Relaxed surfaces of Ni3As5 (Cmc21)

Miller indices refer to the conventional cell with roughly a = 3.5 Å, b = 29.6 Å, c = 4.8 Å. A slab's termination, or an adsorbate's site, needn't be the most stable one. Unless it was free, the lattice is the bulk crystal's, which may come from another functional.

A (111) slab with CO added as an adsorbate (As80CNi48O), relaxed in r2SCAN with the first 64 atoms held:
130
Lattice="11.8635 0 0 1.04 15.1283 0 0 0 24.4915" pbc="T T F"
As 5.836 1.225 5.862
As 11.767 1.225 5.862
As 2.885 2.595 5.883
As 8.817 2.595 5.883
Ni 3.749 0.557 6.421
Ni 9.68 0.557 6.421
As 5.855 7.005 6.359
As 11.787 7.005 6.359
As 2.887 8.349 6.472
As 8.818 8.349 6.472
Ni 0.8 3.22 6.651
Ni 6.732 3.22 6.651
As 5.893 12.772 6.836
As 11.825 12.772 6.836
Ni 3.762 6.223 6.909
Ni 9.694 6.223 6.909
As 3.062 14.194 6.921
As 8.994 14.194 6.921
As 4.53 3.985 7.013
As 10.462 3.985 7.013
As 1.569 5.401 7.152
As 7.501 5.401 7.152
Ni 0.801 9.026 7.174
Ni 6.733 9.026 7.174
Ni 3.796 12.001 7.427
Ni 9.728 12.001 7.427
As 4.531 9.77 7.57
As 10.463 9.77 7.57
Ni 6.866 14.75 7.621
Ni 12.797 14.75 7.621
As 1.602 11.18 7.686
As 7.533 11.18 7.686
As 4.083 0.954 8.609
As 10.014 0.954 8.609
As 1.058 2.293 8.703
As 6.99 2.293 8.703
Ni 1.927 0.23 9.07
Ni 7.859 0.23 9.07
As 4.078 6.726 9.078
As 10.009 6.726 9.078
As 1.112 8.117 9.209
As 7.043 8.117 9.209
Ni 4.856 3.065 9.309
Ni 10.787 3.065 9.309
Ni 1.891 5.93 9.579
Ni 7.823 5.93 9.579
As 4.056 12.52 9.607
As 9.988 12.52 9.607
Ni 4.857 8.806 9.849
Ni 10.789 8.806 9.849
As 1.144 13.902 9.776
As 7.076 13.902 9.776
As 2.664 3.737 9.943
As 8.596 3.737 9.943
As 5.638 5.128 10.08
As 11.57 5.128 10.08
Ni 1.89 11.671 10.117
Ni 7.822 11.671 10.117
Ni 4.893 14.501 10.411
Ni 10.825 14.501 10.411
As 2.673 9.5 10.491
As 8.604 9.5 10.491
As 5.63 10.893 10.615
As 11.561 10.893 10.615
As 2.004 0.691 11.353
As 7.996 0.653 11.406
As 4.914 2.046 11.443
As 10.868 2.053 11.488
As 1.992 6.469 11.896
As 7.931 6.466 11.899
Ni 6.86 15.119 11.872
As 4.967 7.85 12.013
As 10.903 7.861 12.028
Ni 12.735 15.113 12.022
Ni 2.774 2.786 12.121
Ni 8.711 2.784 12.139
Ni 5.743 5.691 12.381
Ni 11.678 5.693 12.398
As 2.096 12.244 12.393
As 7.937 12.242 12.41
As 5.164 13.617 12.627
As 10.91 13.585 12.573
As 0.606 3.52 12.716
As 6.531 3.525 12.668
Ni 2.798 8.525 12.659
Ni 8.733 8.53 12.671
As 3.575 4.848 12.838
As 9.513 4.847 12.85
Ni 5.805 11.383 12.922
Ni 11.713 11.396 12.911
Ni 3.045 14.234 13.082
As 6.571 9.238 13.244
As 0.645 9.254 13.259
Ni 8.736 14.201 13.276
As 3.62 10.59 13.388
As 9.528 10.624 13.409
As 6.004 0.643 14.092
Ni 0.989 13.435 14.127
As 11.858 0.594 14.292
As 3.077 1.892 14.408
As 9.018 1.894 14.445
Ni 10.804 14.868 14.493
Ni 4.88 14.882 14.721
Ni 0.895 2.659 14.812
Ni 6.829 2.689 14.752
As 6.071 6.205 14.788
As 12.007 6.207 14.81
As 3.116 7.605 14.938
As 9.055 7.597 14.944
Ni 3.877 5.401 15.015
Ni 9.817 5.406 15.026
As 3.131 13.343 15.244
Ni 6.864 8.332 15.306
Ni 0.922 8.352 15.333
As 6.135 11.769 15.328
Ni 6.967 13.882 15.345
As 12.014 11.771 15.358
As 4.75 3.324 15.488
As 10.675 3.334 15.531
As 9.185 13.391 15.45
As 1.801 4.633 15.635
As 7.727 4.646 15.618
Ni 3.906 11.109 15.564
Ni 9.835 11.096 15.606
As 4.78 8.982 16.053
As 10.696 8.96 16.084
As 1.874 10.292 16.213
As 7.79 10.252 16.209
C 5.627 14.566 16.433
O 5.45 14.782 17.56
